Relaxed structures from a DFT study of an O vacancy near the interface of HfO2/SiO2 on Si(110)

They can include metastable forms and reference structures, such as a clean host or a free molecule. Learned potentials proposed many of the starting structures, and made any amorphous part.

A periodic cell (H4Hf34O129Si122), relaxed in r2SCAN:
289
Lattice="10.8885 0 0 0 11.549 0 -0.6497 0.8591 35.8661" pbc="T T T"
Si 2.398 5.857 0.155
Si 6.71 7.974 0.246
Si 2.539 9.868 0.245
Si 6.757 3.961 0.335
Si 8.017 5.997 0.275
Si 1.174 7.914 0.312
Si 7.903 10.039 0.314
Si 1.221 0.232 0.535
Si 6.494 0.379 0.5
Si 8.103 2.047 0.485
Si 2.576 2.142 0.456
Si 1.099 3.949 0.523
Si 3.924 5.967 2.068
Si 5.304 7.912 2.172
Si 3.884 9.806 2.218
Si 5.353 4.071 2.263
Si 9.331 5.983 2.272
Si 10.719 7.919 2.278
Si 9.323 9.857 2.253
Si 5.183 0.211 2.386
Si 10.76 0.175 2.432
Si 9.43 2.102 2.396
Si 3.928 2.183 2.362
Si 10.69 4.059 2.434
Si 2.59 5.991 4.105
Si 6.637 0.192 4.234
Si 7.984 2.124 4.246
Si 6.657 4.077 4.22
Si 8.005 6.002 4.209
Si 1.187 7.898 4.204
Si 6.613 7.899 4.156
Si 2.567 9.801 4.195
Si 7.992 9.814 4.202
Si 1.242 0.191 4.291
Si 2.542 2.163 4.258
Si 1.204 4.093 4.296
Si 5.279 0.207 6.146
Si 5.285 4.07 6.132
Si 3.912 5.987 6.09
Si 9.359 5.996 6.14
Si 5.279 7.9 6.095
Si 3.933 9.822 6.128
Si 9.358 9.818 6.139
Si 10.722 0.2 6.154
Si 3.932 2.144 6.152
Si 9.366 2.137 6.171
Si 10.723 4.076 6.215
Si 10.742 7.902 6.15
Si 1.225 0.203 8.03
Si 7.99 5.995 8.048
Si 6.609 7.9 8.032
Si 6.632 0.214 8.069
Si 2.574 2.14 8.074
Si 8.002 2.14 8.105
Si 1.209 4.06 8.14
Si 6.638 4.062 8.062
Si 2.581 5.974 8.067
Si 1.229 7.913 8.067
Si 2.586 9.833 8.073
Si 7.976 9.819 8.065
Si 9.414 6.01 9.917
Si 10.698 11.739 9.874
Si 3.895 2.149 10.026
Si 9.405 2.135 10.02
Si 5.313 4.04 10.011
Si 3.919 5.944 10.036
Si -0.135 7.932 9.979
Si 5.251 7.898 9.961
Si 3.913 9.839 10.043
Si 9.35 9.828 9.983
Si 5.274 11.765 9.99
Si -0.161 4.086 10.075
Si 6.858 4.033 11.819
Si 8.093 6.011 11.816
Si 6.703 7.891 11.795
Si 1.123 11.744 11.761
Si 2.365 2.183 11.853
Si 1.247 7.886 11.891
Si 6.675 11.785 11.871
Si 8.118 2.071 11.997
Si 2.546 5.956 11.992
Si 8.038 9.835 11.956
Si 2.53 9.861 11.991
Si 1.028 4.085 12.135
Si 5.368 4.112 13.538
Si 5.158 0.462 13.624
Si 3.825 2.356 13.602
Si 5.385 8.019 13.698
Si -0.12 11.725 13.72
Si 4.066 6.022 13.809
Si 9.288 6.012 13.824
Si -0.063 7.796 13.809
Si 4.11 9.945 13.775
Si 9.499 9.7 13.862
Si 9.233 1.909 14.136
Si 10.45 4.006 14.171
O 1.252 11.867 14.686
H 5.869 0.755 14.872
H 8.292 6.231 14.911
O 6.366 8.329 14.982
O 3.272 2.794 15.131
O 5.622 3.963 15.21
O 0.855 7.814 15.211
O 3.494 5.489 15.297
O 8.761 9.346 15.305
O 8.254 1.486 15.425
O 3.88 9.744 15.407
O 0.267 4.247 15.675
Si 4.093 4.043 15.849
Si 7.277 9.241 15.95
O 6.839 10.801 16.104
Si 1.255 11.552 16.261
O 0.437 10.164 16.404
Si 7.615 0.586 16.641
Si 0.94 8.636 16.593
Si 3.458 9.942 16.933
O 0.483 1.165 17.014
O 2.694 11.377 16.966
Si -0.132 4.519 17.209
O 2.435 8.702 17.216
O 9.405 5.414 17.349
O 4.035 3.936 17.438
O 7.192 8.526 17.381
O 6.535 1.414 17.548
O -0.034 8.038 17.707
O 8.778 11.63 17.659
O 10.392 3.184 18.041
O 1.053 5.264 18.028
O 4.545 9.959 18.136
Si 0.451 1.944 18.407
O 7.049 5.904 18.636
Si 8.64 5.779 18.705
O 1.911 2.334 19.011
Si 6.528 1.804 19.131
O 8.984 7.352 19.169
Hf 6.855 7.946 19.205
Si 10.485 8.017 19.259
O 7.358 3.145 19.368
Hf 3.643 3.745 19.353
Hf 9.11 11.129 19.521
O -0.13 1.023 19.647
Si 1.231 5.552 19.639
O 4.778 7.914 19.67
Si 4.24 9.495 19.685
O 5.015 2.083 19.758
O 2.821 5.589 19.866
O 7.71 9.618 19.944
O 7.247 0.599 20.005
O 0.584 7.003 20.024
O 10.375 9.447 20.009
O 8.989 5.018 20.092
O 2.736 9.813 20.128
O 0.536 4.397 20.518
O 5.02 4.798 20.493
Hf 7.01 4.566 20.72
O 5.233 10.109 20.806
O 6.712 6.72 21.036
Hf 1.606 1.48 21.062
O 2.987 2.976 21.134
Hf 4.5 6.644 21.422
O 9.042 11.287 21.558
Hf 6.92 10.765 21.669
O 3.172 12.05 21.797
Hf 4.595 2.135 21.96
Hf 10.046 4.794 21.959
O 3.101 7.975 22.027
O 0.722 11.218 21.981
O 6.388 3.123 22.086
O 9.55 7.382 22.14
Hf 2.473 10.013 22.132
Hf 9.99 9.427 22.277
O 5.639 12.047 22.62
O 7.852 9.207 22.673
O 0.979 2.187 22.797
O 9.399 3.045 22.783
O 3.422 5.578 22.802
Hf 7.738 7.052 22.855
O 0.945 8.784 22.949
O 0.558 5.57 23.018
O 5.619 7.383 23.12
Hf 10.121 0.917 23.209
Hf 1.807 6.992 23.464
O 3.761 2.89 23.718
O 8.185 0.96 23.791
Hf 7.542 2.903 23.787
O 3.744 10.012 23.764
O 9.871 10.561 23.917
O 6.001 4.633 24.458
Hf 4.03 4.826 24.528
Hf 4.881 11.693 24.542
Hf 4.874 8.497 24.615
O 6.238 10.155 24.561
Hf 1.87 2.331 24.712
O 8.387 6.432 24.71
O 6.029 1.834 24.842
O 3.354 7.107 24.861
O 0.135 1.239 24.994
O 3.048 0.785 25.222
O 2.1 4.296 25.262
Hf 8.213 10.528 25.31
O 0.724 6.823 25.37
O 7.933 3.436 25.709
O 9.441 9.011 25.779
O 5.909 7.065 25.99
Hf 7.13 5.368 26.066
Hf 9.781 7.204 26.089
O 8.866 12.008 26.398
O 3.937 5.395 26.65
O 4.524 9.222 26.577
O 5.13 11.766 26.597
Hf 6.43 2.253 26.775
Hf 1.786 5.689 26.795
O 1.575 2.078 26.865
O 7.331 9.945 27.036
Hf -0.153 12.104 27.014
O 4.394 2.534 27.232
O 1.691 10.832 27.336
Hf 3.191 0.79 27.394
O 8.547 6.107 27.359
Hf 4.487 7.349 27.442
O 6.263 4.171 27.483
O 0.141 4.728 27.548
O 2.457 7.543 27.619
Hf 5.707 10.264 27.923
O -0.173 7.462 27.969
Hf 1.112 9.034 28.262
O -0.484 1.801 28.437
Hf 4.396 4.18 28.424
O 10.344 10.463 28.411
O 6.756 1.279 28.463
O 2.453 4.561 28.469
Hf 1.019 3.056 28.671
O 5.357 8.523 28.914
Hf 9.766 5.677 28.994
O 4.945 6.062 29.005
O 4.206 11.424 29.012
O 2.572 1.834 29.264
O 8.249 4.612 29.723
Si 9.555 10.612 29.832
O 8.039 11.165 29.819
Si 7.27 1.034 29.977
O 0.181 4.323 30.122
O 1.748 8.98 30.068
O 4.677 3.277 30.303
O 9.432 9.12 30.348
O 8.276 2.155 30.525
Hf 4.054 1.132 30.578
Hf 5.396 7.233 30.602
O 9.755 6.686 30.697
O -0.41 11.509 30.806
O 5.978 0.866 30.921
O 7.269 7.615 30.945
Si 8.155 3.69 31.038
Si 8.833 7.9 31.201
O 4.007 8.383 31.35
Si 2.413 8.472 31.474
O 0.46 2.297 31.649
Si 0.048 3.872 31.694
Si 5.195 4.034 31.698
O 4.885 5.594 31.675
O 6.786 3.84 31.875
O 1.81 7.018 31.868
Si -0.207 0.878 32.105
O 9.375 3.999 32.084
O 3.257 11.769 32.115
O 1.082 4.655 32.653
O 2.015 9.472 32.67
O 4.4 3.117 32.8
O 8.96 8.335 32.757
O 9.277 1.092 32.882
Si 1.285 6.197 33.149
Si 2.268 10.997 33.136
O 0.831 11.727 33.109
O -0.177 6.648 33.636
Si 9.577 7.688 34.08
Si 4.34 3.068 34.429
O 2.271 6.411 34.443
Si 8.962 1.153 34.464
O 2.749 10.935 34.695
O 8.134 2.491 34.881
O 2.796 3.076 34.91
O 5.104 4.417 34.934
O 8.436 6.875 34.887
H 5.152 8.799 34.925
O 8.186 11.331 34.876
O 5.023 1.698 34.983
O 10.25 8.846 34.991
O -0.508 1.278 35.193
H -0.498 4.632 35.252

A periodic cell (H4Hf34O129Si122, charge +1, net moment 1 μB), relaxed in r2SCAN:
289
Lattice="10.8885 0 0 0 11.549 0 -0.6497 0.8591 35.8661" pbc="T T T"
Si 2.401 5.847 0.179
Si 6.709 7.938 0.238
Si 6.755 3.926 0.324
Si 8.017 5.961 0.276
Si 1.174 7.896 0.329
Si 2.554 9.838 0.262
Si 7.903 10 0.308
Si 2.578 2.114 0.446
Si 1.232 0.201 0.547
Si 6.496 0.339 0.498
Si 8.101 2.013 0.481
Si 1.107 3.927 0.512
Si 3.927 5.942 2.077
Si 5.307 7.884 2.168
Si 3.889 9.776 2.228
Si 9.322 9.83 2.248
Si 5.349 4.041 2.252
Si 9.329 5.952 2.269
Si 10.711 7.893 2.283
Si 10.762 0.144 2.436
Si 5.181 0.184 2.381
Si 9.431 2.072 2.388
Si 3.926 2.155 2.354
Si 10.69 4.03 2.42
Si 2.583 5.964 4.103
Si 6.615 7.872 4.147
Si 6.635 0.166 4.226
Si 2.537 2.135 4.249
Si 7.982 2.097 4.235
Si 6.654 4.048 4.209
Si 8.001 5.972 4.203
Si 1.182 7.87 4.205
Si 2.561 9.772 4.196
Si 7.988 9.788 4.194
Si 1.24 0.164 4.294
Si 1.2 4.065 4.285
Si 5.273 0.18 6.133
Si 3.926 2.116 6.141
Si 5.278 4.042 6.119
Si 3.908 5.96 6.081
Si 9.353 5.968 6.131
Si 5.272 7.873 6.08
Si 10.732 7.874 6.146
Si 3.928 9.794 6.122
Si 9.352 9.792 6.132
Si 10.714 0.174 6.151
Si 9.36 2.11 6.16
Si 10.716 4.048 6.201
Si 6.628 4.035 8.05
Si 7.979 5.968 8.034
Si 6.6 7.874 8.013
Si 1.216 11.725 8.025
Si 2.564 2.113 8.06
Si 7.991 2.114 8.089
Si 1.203 4.034 8.122
Si 2.571 5.948 8.053
Si 1.221 7.887 8.06
Si 2.575 9.806 8.06
Si 7.966 9.792 8.054
Si 6.623 11.736 8.052
Si 9.404 5.986 9.898
Si 5.234 7.871 9.933
Si 10.685 11.714 9.866
Si 3.882 2.12 10.011
Si 9.398 2.112 9.997
Si 5.297 4.013 9.997
Si 3.904 5.917 10.018
Si -0.146 7.906 9.97
Si 3.899 9.813 10.028
Si 9.34 9.8 9.972
Si 5.26 11.738 9.968
Si -0.172 4.062 10.05
Si 2.347 2.156 11.836
Si 6.844 4.01 11.801
Si 8.08 5.984 11.792
Si 6.685 7.859 11.76
Si 1.101 11.719 11.758
Si 6.672 11.762 11.837
Si 1.23 7.86 11.887
Si 8.016 9.802 11.938
Si 8.105 2.048 11.965
Si 2.53 5.93 11.974
Si 2.506 9.838 11.972
Si 1.016 4.06 12.108
Si 5.358 4.095 13.523
Si 5.156 0.453 13.579
Si 3.813 2.339 13.576
Si 5.356 7.998 13.649
Si 4.106 9.941 13.723
Si -0.159 11.681 13.71
Si 4.047 5.999 13.787
Si 9.27 5.981 13.801
Si -0.086 7.769 13.801
Si 9.464 9.661 13.849
Si 9.213 1.885 14.099
Si 10.435 3.971 14.128
O 1.187 11.793 14.714
H 5.853 0.73 14.839
H 8.263 6.194 14.88
O 6.354 8.322 14.917
O 3.256 2.765 15.112
O 5.605 3.943 15.201
O 0.812 7.8 15.223
O 3.471 5.468 15.282
O 8.746 9.312 15.313
O 8.238 1.487 15.408
O 3.922 9.787 15.372
O 0.247 4.185 15.65
Si 4.07 4.02 15.816
Si 7.239 9.226 15.904
O 6.828 10.791 16.077
Si 1.204 11.512 16.288
O 0.398 10.121 16.512
Si 7.59 0.581 16.604
Si 0.961 8.603 16.603
Si 3.465 9.955 16.881
O 0.459 1.14 17.048
O 2.664 11.364 16.955
O 2.481 8.683 17.15
Si -0.198 4.476 17.159
O 9.345 5.393 17.237
O 7.081 8.508 17.332
O 3.999 3.906 17.414
O 6.493 1.396 17.511
O 8.749 11.647 17.65
O 0.115 7.934 17.789
O 10.326 3.165 18.036
O 0.974 5.22 18.014
O 4.512 9.979 18.122
Si 0.407 1.943 18.419
O 6.955 5.932 18.534
Si 8.543 5.809 18.551
O 1.858 2.368 19.038
O 8.909 7.384 19.025
Si 6.478 1.792 19.084
Hf 6.761 7.95 19.148
O 7.255 3.17 19.307
Hf 3.634 3.694 19.312
Si 10.419 7.975 19.256
Hf 9.094 11.142 19.497
Si 1.174 5.449 19.612
O 4.686 7.919 19.642
Si 4.147 9.5 19.643
O -0.15 1.027 19.679
O 4.968 2.032 19.742
O 2.754 5.567 19.838
O 7.655 9.638 19.825
O 8.922 5.067 19.94
O 7.246 0.627 19.969
O 10.327 9.393 20.029
O 0.342 6.823 20.117
O 2.659 9.828 20.14
O 5 4.797 20.373
O 0.481 4.362 20.569
Hf 6.989 4.574 20.665
O 5.145 10.124 20.751
O 6.678 6.687 20.998
Hf 1.556 1.55 21.101
O 2.981 2.979 21.156
Hf 4.375 6.589 21.322
Hf 6.865 10.722 21.531
O 8.98 11.232 21.555
Hf 10.077 5.486 21.723
O 3.108 12.057 21.821
Hf 4.571 2.089 21.971
O 2.985 7.958 21.97
O 0.672 11.194 22.049
O 6.276 3.192 22.059
O 9.453 7.401 22.078
Hf 2.495 9.998 22.167
Hf 9.924 9.422 22.259
O 8.216 4.923 22.498
O 7.719 9.134 22.509
O 5.714 12.02 22.617
O 3.371 5.554 22.792
O 0.941 2.178 22.888
O 0.591 5.678 23.004
Hf 7.497 7.156 22.951
O 5.429 7.337 22.966
O 0.891 8.822 23.017
O 8.917 2.133 23.166
Hf 10.269 0.756 23.337
Hf 1.871 7.043 23.524
O 3.921 9.997 23.707
O 3.824 2.872 23.752
Hf 7.437 3.222 23.783
O 9.53 10.508 23.922
O 6.032 4.813 24.453
Hf 4.029 4.889 24.542
Hf 5.118 8.455 24.632
Hf 5.029 11.656 24.576
O 6.411 10.182 24.727
O 6.285 1.794 24.764
Hf 1.974 2.286 24.764
O 8.433 6.595 24.791
O 3.467 7.078 24.855
O 0.346 0.994 25.056
O 3.2 0.767 25.275
O 2.139 4.261 25.286
O 0.784 6.766 25.416
O 7.955 3.56 25.715
Hf 8.29 10.277 25.683
O 5.949 7.096 26.091
O 9.836 9.076 26.055
Hf 7.19 5.457 26.166
Hf 9.881 7.185 26.159
O 8.932 11.98 26.311
O 4.558 9.25 26.589
O 5.316 11.818 26.648
O 3.943 5.395 26.677
Hf 6.493 2.291 26.777
O 1.635 2.054 26.903
Hf 1.8 5.629 26.859
Hf -0.056 12.047 27.075
O 4.455 2.555 27.21
Hf 3.281 0.804 27.436
O 8.614 6.125 27.425
O 7.433 9.767 27.373
O 1.76 10.842 27.402
O 6.283 4.218 27.489
Hf 4.452 7.355 27.465
O 0.168 4.651 27.593
O 2.451 7.537 27.601
Hf 5.67 10.21 27.979
O -0.086 7.361 28.057
Hf 1.124 9.014 28.285
O 6.946 1.517 28.497
O -0.431 1.764 28.466
Hf 4.442 4.18 28.458
O 2.49 4.531 28.52
O -0.501 10.458 28.464
Hf 1.052 3.032 28.746
O 4.945 6.071 29.025
O 5.231 8.532 28.977
O 4.31 11.451 29.042
Hf 9.812 5.661 29.076
O 2.654 1.827 29.288
O 8.266 4.628 29.79
O 8.117 11.25 29.82
Si 9.599 10.63 29.89
Si 7.372 1.122 30.003
O 1.799 8.959 30.066
O 0.221 4.332 30.17
O 4.741 3.291 30.32
O 9.417 9.141 30.39
Hf 4.127 1.158 30.643
O 8.374 2.194 30.641
O 9.755 6.707 30.738
Hf 5.38 7.225 30.653
O 6.054 0.912 30.905
O 7.257 7.629 30.934
O -0.328 11.49 30.855
Si 8.198 3.729 31.126
Si 8.817 7.914 31.234
O 4.024 8.39 31.432
Si 2.426 8.477 31.505
O 0.482 2.309 31.649
Si 5.228 4.031 31.739
O 4.885 5.584 31.713
Si 0.089 3.885 31.751
O 6.818 3.864 31.944
O 1.823 7.022 31.88
Si -0.156 0.885 32.145
O 3.334 11.742 32.143
O 9.426 4.055 32.156
O 1.141 4.658 32.689
O 1.985 9.501 32.66
O 4.416 3.061 32.785
O 8.925 8.325 32.791
O 9.32 1.067 32.902
Si 1.308 6.21 33.175
Si 2.316 11 33.167
O 0.915 11.795 33.151
O -0.169 6.649 33.621
Si 9.578 7.669 34.098
Si 4.345 3.021 34.428
Si 8.964 1.116 34.478
O 2.289 6.437 34.462
O 2.79 10.89 34.719
O 8.134 2.459 34.873
O 2.8 3.036 34.894
O 5.112 4.375 34.91
O 8.453 6.834 34.899
H 5.154 8.764 34.915
O 8.177 11.295 34.861
O 5.028 1.652 34.971
O -0.634 8.83 35
O -0.517 1.231 35.222
H -0.483 4.621 35.233

A periodic cell (H4Hf34O129Si122, charge +2), relaxed in r2SCAN:
289
Lattice="10.8885 0 0 0 11.549 0 -0.6497 0.8591 35.8661" pbc="T T T"
Si 2.409 5.845 0.184
Si 8.019 5.976 0.219
Si 6.703 7.945 0.232
Si 6.765 3.925 0.282
Si 1.186 7.893 0.331
Si 2.552 9.839 0.273
Si 7.914 9.995 0.302
Si 2.584 2.107 0.435
Si 1.232 0.199 0.545
Si 6.51 0.331 0.496
Si 8.108 2.014 0.473
Si 1.115 3.922 0.505
Si 3.935 5.939 2.075
Si 5.362 4.041 2.223
Si 9.33 5.949 2.228
Si 5.31 7.883 2.167
Si 3.9 9.777 2.225
Si 9.324 9.826 2.242
Si 3.935 2.156 2.339
Si 10.712 7.889 2.273
Si 10.754 0.148 2.423
Si 5.19 0.184 2.377
Si 9.427 2.076 2.386
Si 10.693 4.029 2.41
Si 2.586 5.961 4.1
Si 6.618 7.867 4.145
Si 6.637 0.165 4.228
Si 2.541 2.135 4.236
Si 7.98 2.097 4.234
Si 6.654 4.047 4.192
Si 8.005 5.968 4.176
Si 1.184 7.866 4.196
Si 2.56 9.771 4.186
Si 7.988 9.785 4.187
Si 1.242 0.165 4.275
Si 1.201 4.063 4.278
Si 5.27 0.177 6.134
Si 10.714 0.172 6.131
Si 3.925 2.115 6.135
Si 5.277 4.041 6.107
Si 3.906 5.956 6.081
Si 9.353 5.964 6.115
Si 5.273 7.867 6.081
Si 10.732 7.871 6.138
Si 3.927 9.79 6.114
Si 9.353 9.789 6.122
Si 9.36 2.109 6.157
Si 10.716 4.045 6.196
Si 6.626 4.033 8.041
Si 7.98 5.963 8.024
Si 6.6 7.868 8.017
Si 7.964 9.788 8.043
Si 1.216 11.723 8.001
Si 2.561 2.112 8.056
Si 7.986 2.111 8.084
Si 1.197 4.031 8.123
Si 2.567 5.943 8.056
Si 1.216 7.881 8.057
Si 2.572 9.801 8.052
Si 6.62 11.733 8.057
Si 10.679 11.711 9.833
Si 9.395 5.977 9.901
Si 5.233 7.866 9.943
Si 3.88 2.122 10.01
Si 9.387 2.104 9.996
Si 5.295 4.01 9.99
Si 3.902 5.913 10.025
Si -0.153 7.896 9.969
Si 3.898 9.807 10.019
Si 9.337 9.796 9.958
Si 5.253 11.737 9.975
Si -0.178 4.052 10.056
Si 1.112 11.72 11.707
Si 2.361 2.152 11.849
Si 6.831 4.001 11.803
Si 8.062 5.979 11.794
Si 6.676 7.861 11.784
Si 1.225 7.848 11.888
Si 8.002 9.809 11.916
Si 6.643 11.756 11.865
Si 8.094 2.042 11.971
Si 2.532 5.922 11.988
Si 2.499 9.826 11.952
Si 1.018 4.052 12.114
Si 5.358 4.065 13.541
Si 5.125 0.397 13.63
Si 3.812 2.309 13.619
Si -0.147 11.694 13.647
Si 5.351 7.981 13.685
Si 4.048 9.889 13.748
Si 4.051 5.974 13.807
Si 9.253 5.98 13.802
Si -0.117 7.775 13.787
Si 9.457 9.684 13.803
Si 9.22 1.886 14.097
Si 10.441 3.99 14.14
O 1.257 11.813 14.59
H 5.833 0.651 14.891
H 8.271 6.185 14.909
O 6.304 8.313 14.996
O 3.269 2.749 15.165
O 5.623 3.926 15.224
O 0.732 7.821 15.243
O 3.489 5.454 15.316
O 8.72 9.36 15.267
O 8.21 1.444 15.376
O 3.735 9.654 15.377
O 0.274 4.274 15.647
Si 4.095 4.009 15.847
Si 7.257 9.204 15.928
O 6.801 10.745 16.196
Si 1.231 11.571 16.166
O 0.351 10.231 16.385
Si 7.564 0.581 16.596
Si 0.8 8.69 16.586
O 0.493 1.257 16.854
Si 3.347 9.905 16.895
O 2.64 11.371 16.933
Si -0.04 4.58 17.18
O 7.229 8.42 17.35
O 2.28 8.72 17.261
O 9.504 5.465 17.436
O 6.487 1.433 17.506
O 4.046 3.919 17.459
O 8.751 11.692 17.635
O -0.225 8.173 17.715
O 1.173 5.367 17.944
O 10.514 3.254 18.058
O 4.442 9.906 18.102
Si 0.494 1.934 18.286
O 7.138 5.815 18.73
Si 8.739 5.719 18.807
O 1.963 2.254 18.948
Si 6.466 1.796 19.084
Hf 6.878 7.895 19.156
Hf 3.638 3.75 19.347
O 9.006 7.293 19.34
Si 10.456 8.076 19.284
O 7.302 3.125 19.384
O -0.085 0.953 19.494
Si 1.344 5.709 19.538
Hf 9.079 11.178 19.461
O 4.799 7.95 19.72
Si 4.169 9.503 19.656
O 4.972 2.059 19.77
O 2.925 5.705 19.842
O 7.663 9.628 19.836
O 7.208 0.593 19.936
O 0.69 7.14 19.958
O 10.311 9.489 20.079
O 9.069 4.873 20.16
O 2.681 9.845 20.184
O 0.69 4.512 20.378
O 5.03 4.785 20.483
Hf 7.016 4.545 20.721
O 5.121 10.208 20.758
Hf 1.628 1.393 20.879
O 2.959 2.924 21.133
O 6.708 6.682 21.065
Hf 4.472 6.622 21.387
Hf 6.859 10.735 21.521
O 8.982 11.396 21.544
Hf 10.291 4.27 21.867
Hf 4.547 2.086 22.001
O 3.068 7.972 22.045
O 0.716 11.258 22.029
O 3.128 12.065 21.951
O 0.466 2.41 22.099
O 6.288 3.144 22.108
Hf 2.522 10 22.208
O 9.614 7.541 22.257
Hf 9.954 9.486 22.261
O 7.749 9.191 22.516
O 8.185 4.956 22.552
O 5.739 12.015 22.671
O 3.343 5.567 22.786
Hf 7.779 7.106 22.81
O 0.455 5.453 22.919
O 0.941 8.861 23.028
Hf 10.213 0.898 23.113
O 9.088 2.564 23.053
O 5.611 7.377 23.148
Hf 1.708 6.954 23.392
O 3.809 2.913 23.791
Hf 7.401 3.32 23.817
O 3.896 10.041 23.789
O 9.545 10.69 23.885
O 5.97 4.777 24.506
Hf 3.98 4.975 24.574
Hf 4.89 8.461 24.645
Hf 5.141 11.636 24.635
O 6.415 10.069 24.738
O 0.439 1.238 24.78
O 6.4 1.771 24.782
O 8.299 6.751 24.799
O 3.308 7.126 24.779
Hf 2.138 2.293 24.962
O 2.138 4.299 25.341
O 0.708 6.698 25.303
O 3.321 0.738 25.372
Hf 8.342 10.331 25.62
O 7.942 3.658 25.749
O 9.898 9.13 25.956
O 5.837 7.14 26.068
Hf 9.858 7.236 26.091
Hf 7.133 5.538 26.171
O 9.017 12.032 26.25
O 3.881 5.498 26.708
O 4.577 9.316 26.671
O 5.468 11.859 26.715
Hf 6.477 2.378 26.789
O 1.686 2.021 26.936
Hf 1.734 5.708 26.898
Hf -0.002 12.087 27.002
O 4.43 2.587 27.192
O 7.523 9.75 27.309
O 8.6 6.192 27.39
O 1.791 10.861 27.406
Hf 3.368 0.766 27.526
O 6.211 4.326 27.482
O 0.15 4.616 27.608
Hf 4.458 7.412 27.557
O 2.464 7.622 27.586
O -0.007 7.311 27.926
Hf 5.806 10.215 28.03
Hf 1.11 9.052 28.269
O -0.396 1.751 28.415
O -0.513 10.503 28.386
O 6.954 1.776 28.546
Hf 4.403 4.214 28.473
O 2.45 4.535 28.507
Hf 1.051 3.036 28.821
Hf 9.793 5.661 29.035
O 5.383 8.532 29.018
O 4.86 6.098 29.104
O 4.41 11.467 29.094
O 2.692 1.822 29.312
O 8.044 11.333 29.637
O 8.268 4.647 29.79
Si 9.514 10.665 29.78
Si 7.382 1.223 29.997
O 1.738 8.957 30.059
O 0.219 4.376 30.17
O 9.227 9.175 30.226
O 4.734 3.341 30.322
O 9.795 6.789 30.63
Hf 4.166 1.198 30.713
O 8.438 2.223 30.66
Hf 5.378 7.216 30.733
O -0.442 11.488 30.8
O 6.099 0.985 30.935
O 7.265 7.554 31.038
Si 8.213 3.759 31.139
Si 8.822 7.946 31.189
O 3.992 8.414 31.381
O 0.44 2.315 31.54
Si 2.393 8.474 31.496
Si 0.09 3.902 31.748
Si 5.228 4.037 31.763
O 4.873 5.587 31.789
O 6.822 3.874 31.935
O 1.821 7.01 31.87
Si -0.198 0.888 32.082
O 3.362 11.718 32.146
O 9.435 4.106 32.163
O 1.965 9.5 32.647
O 1.164 4.641 32.682
O 9.068 8.413 32.707
O 4.426 3.002 32.757
O 9.312 1.084 32.886
O 0.915 11.812 33.038
Si 1.31 6.202 33.177
Si 2.3 11.001 33.151
O -0.18 6.627 33.59
Si 9.604 7.703 34.051
Si 4.351 2.985 34.42
Si 8.982 1.108 34.474
O 2.288 6.441 34.454
O 2.748 10.911 34.702
O 8.411 6.915 34.797
O 8.188 11.289 34.847
O 8.168 2.454 34.877
O 2.805 3.013 34.873
O 5.128 4.346 34.861
H 5.143 8.785 34.91
O 5.038 1.621 34.958
O -0.594 8.831 34.974
O -0.475 1.195 35.173
H -0.475 4.628 35.223
